Relaxed structures from a DFT study of TiBr3 adsorbed on Si-terminated TiSi(210) (axes b < c < a)

They can include metastable forms and reference structures, such as a clean host or a free molecule. Learned potentials proposed many of the starting structures, and made any amorphous part.

A slab (Br3Si32Ti33), relaxed in rev-vdW-DF2 with the first 36 atoms held:
68
Lattice="10.9641 0 0 -4.5495 8.8918 0 0 0 25" pbc="T T F"
Si -0.157 1.901 6
Si 4.657 3.206 6
Si -2.432 6.347 6
Si 2.382 7.652 6
Ti 2.087 3.151 6.142
Ti 6.984 4.295 6.142
Ti -0.188 7.597 6.142
Ti 4.709 8.741 6.142
Ti 1.447 0.019 6.636
Ti 6.344 1.162 6.636
Ti -0.828 4.465 6.636
Ti 4.069 5.608 6.636
Si 3.774 1.107 6.778
Si 8.588 2.413 6.778
Si 1.499 5.553 6.778
Si 6.313 6.859 6.778
Si 8.401 0.67 8.426
Si 2.251 1.975 8.426
Si 6.126 5.116 8.426
Si -0.024 6.421 8.426
Ti -0.319 1.92 8.568
Ti 4.578 3.064 8.568
Ti -2.594 6.366 8.568
Ti 2.303 7.51 8.568
Ti 7.73 3.234 9.062
Ti 1.663 4.377 9.062
Ti 5.455 7.68 9.062
Ti -0.612 8.823 9.062
Si 6.182 1.181 9.204
Si -0.907 4.322 9.204
Si 3.907 5.627 9.204
Si -3.182 8.768 9.204
Si -0.155 0.744 10.852
Si 3.72 3.885 10.852
Si -2.43 5.19 10.852
Si 1.445 8.331 10.852
Ti 8.226 0.706 11.032
Ti 2.174 1.828 11.031
Ti 5.961 5.119 11.031
Ti -0.101 6.268 11.02
Ti 5.324 2.019 11.499
Ti -0.747 3.142 11.499
Ti 3.055 6.448 11.468
Ti -3.007 7.597 11.492
Si 1.513 4.348 11.619
Si 5.382 7.548 11.644
Si -0.745 8.809 11.617
Si 7.626 3.132 11.686
Ti 3.581 3.882 13.332
Si 3.856 8.38 13.318
Ti -0.231 0.638 13.353
Ti -2.495 5.093 13.358
Si -1.005 7.17 13.429
Si 1.288 2.728 13.507
Si 6.17 3.96 13.545
Ti 1.279 8.345 13.472
Ti 2.919 0.835 13.757
Ti 0.611 5.259 13.765
Ti 7.856 1.874 13.942
Ti 5.554 6.421 13.945
Si 2.932 6.249 14.038
Si 5.181 1.891 14.153
Si -0.94 3.209 14.16
Si -3.188 7.65 14.166
Ti 3.418 8.083 15.768
Br 0.992 7.841 16.292
Br 8.026 1.562 16.551
Br 5.331 6.75 16.611

A slab (Br3Si32Ti33), relaxed in rev-vdW-DF2 with the first 36 atoms held:
68
Lattice="10.9641 0 0 -4.5495 8.8918 0 0 0 25" pbc="T T F"
Si -0.157 1.901 6
Si 4.657 3.206 6
Si -2.432 6.347 6
Si 2.382 7.652 6
Ti 2.087 3.151 6.142
Ti 6.984 4.295 6.142
Ti -0.188 7.597 6.142
Ti 4.709 8.741 6.142
Ti 1.447 0.019 6.636
Ti 6.344 1.162 6.636
Ti -0.828 4.465 6.636
Ti 4.069 5.608 6.636
Si 3.774 1.107 6.778
Si 8.588 2.413 6.778
Si 1.499 5.553 6.778
Si 6.313 6.859 6.778
Si 8.401 0.67 8.426
Si 2.251 1.975 8.426
Si 6.126 5.116 8.426
Si -0.024 6.421 8.426
Ti -0.319 1.92 8.568
Ti 4.578 3.064 8.568
Ti -2.594 6.366 8.568
Ti 2.303 7.51 8.568
Ti 7.73 3.234 9.062
Ti 1.663 4.377 9.062
Ti 5.455 7.68 9.062
Ti -0.612 8.823 9.062
Si 6.182 1.181 9.204
Si -0.907 4.322 9.204
Si 3.907 5.627 9.204
Si -3.182 8.768 9.204
Si -0.155 0.744 10.852
Si 3.72 3.885 10.852
Si -2.43 5.19 10.852
Si 1.445 8.331 10.852
Ti 8.226 0.707 11.033
Ti 2.174 1.828 11.03
Ti 5.961 5.12 11.031
Ti -0.1 6.268 11.021
Ti 5.325 2.019 11.499
Ti -0.747 3.142 11.498
Ti 3.055 6.447 11.469
Ti -3.008 7.597 11.493
Si 1.514 4.348 11.618
Si 5.381 7.549 11.645
Si -0.745 8.81 11.619
Si 7.626 3.133 11.686
Ti 3.58 3.884 13.333
Si 3.855 8.381 13.32
Ti -0.23 0.638 13.352
Ti -2.495 5.094 13.358
Si -1.006 7.171 13.431
Si 1.288 2.728 13.506
Si 6.17 3.962 13.546
Ti 1.278 8.347 13.474
Ti 2.919 0.835 13.759
Ti 0.61 5.259 13.762
Ti 7.857 1.876 13.941
Ti 5.553 6.423 13.946
Si 2.929 6.251 14.04
Si 5.181 1.893 14.154
Si -0.94 3.209 14.159
Si -3.189 7.649 14.167
Ti 3.418 8.09 15.771
Br 0.994 7.858 16.299
Br 8.038 1.567 16.552
Br 5.329 6.755 16.614

A slab (Br3Si32Ti33, net moment 0.5 μB), relaxed in rev-vdW-DF2 with the first 36 atoms held:
68
Lattice="10.9641 0 0 -4.5495 8.8918 0 0 0 25" pbc="T T F"
Si -0.157 1.901 6
Si 4.657 3.206 6
Si -2.432 6.347 6
Si 2.382 7.652 6
Ti 2.087 3.151 6.142
Ti 6.984 4.295 6.142
Ti -0.188 7.597 6.142
Ti 4.709 8.741 6.142
Ti 1.447 0.019 6.636
Ti 6.344 1.162 6.636
Ti -0.828 4.465 6.636
Ti 4.069 5.608 6.636
Si 3.774 1.107 6.778
Si 8.588 2.413 6.778
Si 1.499 5.553 6.778
Si 6.313 6.859 6.778
Si 8.401 0.67 8.426
Si 2.251 1.975 8.426
Si 6.126 5.116 8.426
Si -0.024 6.421 8.426
Ti -0.319 1.92 8.568
Ti 4.578 3.064 8.568
Ti -2.594 6.366 8.568
Ti 2.303 7.51 8.568
Ti 7.73 3.234 9.062
Ti 1.663 4.377 9.062
Ti 5.455 7.68 9.062
Ti -0.612 8.823 9.062
Si 6.182 1.181 9.204
Si -0.907 4.322 9.204
Si 3.907 5.627 9.204
Si -3.182 8.768 9.204
Si -0.155 0.744 10.852
Si 3.72 3.885 10.852
Si -2.43 5.19 10.852
Si 1.445 8.331 10.852
Ti 8.238 0.671 11.041
Ti 2.166 1.845 11.046
Ti 5.96 5.139 11.034
Ti -0.103 6.274 11.021
Ti 5.323 2.001 11.494
Ti -0.728 3.145 11.491
Ti 3.061 6.462 11.524
Ti -3.014 7.599 11.505
Si 7.638 3.1 11.643
Si -0.753 8.813 11.608
Si 1.518 4.388 11.686
Si 5.37 7.566 11.7
Ti -2.487 5.083 13.262
Ti -0.173 0.64 13.362
Ti 3.609 3.938 13.362
Si 6.177 3.917 13.447
Si -0.944 7.193 13.437
Ti 1.335 8.393 13.352
Si 1.346 2.747 13.543
Si 3.931 8.388 13.569
Ti 2.954 0.834 13.763
Ti 7.866 1.954 13.94
Ti 0.61 5.286 13.988
Ti 5.672 6.328 13.992
Si -0.912 3.165 14.084
Si 5.21 1.865 14.158
Si 2.964 6.308 14.196
Si -3.129 7.663 14.177
Ti 8.448 4.801 15.727
Br 7.784 2.477 16.55
Br 6.169 5.718 16.536
Br -0.289 5.62 16.555

A slab (Br3Si32Ti33), relaxed in rev-vdW-DF2 with the first 36 atoms held:
68
Lattice="10.9641 0 0 -4.5495 8.8918 0 0 0 25" pbc="T T F"
Si -0.157 1.901 6
Si 4.657 3.206 6
Si -2.432 6.347 6
Si 2.382 7.652 6
Ti 2.087 3.151 6.142
Ti 6.984 4.295 6.142
Ti -0.188 7.597 6.142
Ti 4.709 8.741 6.142
Ti 1.447 0.019 6.636
Ti 6.344 1.162 6.636
Ti -0.828 4.465 6.636
Ti 4.069 5.608 6.636
Si 3.774 1.107 6.778
Si 8.588 2.413 6.778
Si 1.499 5.553 6.778
Si 6.313 6.859 6.778
Si 8.401 0.67 8.426
Si 2.251 1.975 8.426
Si 6.126 5.116 8.426
Si -0.024 6.421 8.426
Ti -0.319 1.92 8.568
Ti 4.578 3.064 8.568
Ti -2.594 6.366 8.568
Ti 2.303 7.51 8.568
Ti 7.73 3.234 9.062
Ti 1.663 4.377 9.062
Ti 5.455 7.68 9.062
Ti -0.612 8.823 9.062
Si 6.182 1.181 9.204
Si -0.907 4.322 9.204
Si 3.907 5.627 9.204
Si -3.182 8.768 9.204
Si -0.155 0.744 10.852
Si 3.72 3.885 10.852
Si -2.43 5.19 10.852
Si 1.445 8.331 10.852
Ti 8.226 0.707 11.032
Ti 2.174 1.828 11.03
Ti 5.961 5.12 11.031
Ti -0.101 6.268 11.021
Ti 5.325 2.019 11.499
Ti -0.747 3.142 11.498
Ti 3.055 6.448 11.468
Ti -3.008 7.597 11.492
Si 1.513 4.349 11.619
Si 5.381 7.549 11.645
Si -0.745 8.81 11.618
Si 7.626 3.133 11.686
Ti 3.581 3.883 13.332
Si 3.855 8.38 13.318
Ti -0.231 0.638 13.354
Ti -2.495 5.093 13.358
Si -1.006 7.17 13.429
Si 1.288 2.728 13.506
Si 6.17 3.961 13.545
Ti 1.278 8.346 13.473
Ti 2.919 0.835 13.758
Ti 0.611 5.259 13.764
Ti 7.856 1.875 13.942
Ti 5.553 6.422 13.945
Si 2.931 6.25 14.039
Si 5.181 1.892 14.153
Si -0.94 3.209 14.159
Si -3.189 7.65 14.166
Ti 3.416 8.087 15.768
Br 0.992 7.848 16.295
Br 8.031 1.566 16.55
Br 5.328 6.753 16.612

A slab (Br3Si32Ti33, net moment 0.5 μB), relaxed in rev-vdW-DF2 with the first 36 atoms held:
68
Lattice="10.9641 0 0 -4.5495 8.8918 0 0 0 25" pbc="T T F"
Si -0.157 1.901 6
Si 4.657 3.206 6
Si -2.432 6.347 6
Si 2.382 7.652 6
Ti 2.087 3.151 6.142
Ti 6.984 4.295 6.142
Ti -0.188 7.597 6.142
Ti 4.709 8.741 6.142
Ti 1.447 0.019 6.636
Ti 6.344 1.162 6.636
Ti -0.828 4.465 6.636
Ti 4.069 5.608 6.636
Si 3.774 1.107 6.778
Si 8.588 2.413 6.778
Si 1.499 5.553 6.778
Si 6.313 6.859 6.778
Si 8.401 0.67 8.426
Si 2.251 1.975 8.426
Si 6.126 5.116 8.426
Si -0.024 6.421 8.426
Ti -0.319 1.92 8.568
Ti 4.578 3.064 8.568
Ti -2.594 6.366 8.568
Ti 2.303 7.51 8.568
Ti 7.73 3.234 9.062
Ti 1.663 4.377 9.062
Ti 5.455 7.68 9.062
Ti -0.612 8.823 9.062
Si 6.182 1.181 9.204
Si -0.907 4.322 9.204
Si 3.907 5.627 9.204
Si -3.182 8.768 9.204
Si -0.155 0.744 10.852
Si 3.72 3.885 10.852
Si -2.43 5.19 10.852
Si 1.445 8.331 10.852
Ti 8.235 0.694 11.034
Ti 2.171 1.828 11.02
Ti 5.963 5.117 11.041
Ti -0.109 6.291 11.046
Ti 5.336 2.016 11.524
Ti -0.739 3.153 11.505
Ti 3.048 6.447 11.494
Ti -3.002 7.591 11.49
Si 1.522 4.367 11.608
Si 5.363 7.546 11.643
Si 7.645 3.12 11.7
Si -0.757 8.834 11.686
Ti -0.213 0.637 13.262
Si 1.331 2.747 13.436
Ti 3.609 3.947 13.352
Ti -2.449 5.086 13.362
Ti 1.334 8.385 13.362
Si 3.902 8.364 13.447
Si -0.929 7.193 13.543
Si 6.206 3.942 13.569
Ti 0.68 5.28 13.763
Ti 5.591 6.4 13.941
Ti 2.885 0.84 13.989
Ti 7.947 1.883 13.992
Si -3.186 7.611 14.083
Si 5.239 1.862 14.196
Si -0.854 3.218 14.177
Si 2.936 6.311 14.159
Ti 10.721 0.357 15.729
Br 8.44 1.27 16.534
Br 1.985 1.173 16.554
Br 5.51 6.923 16.55
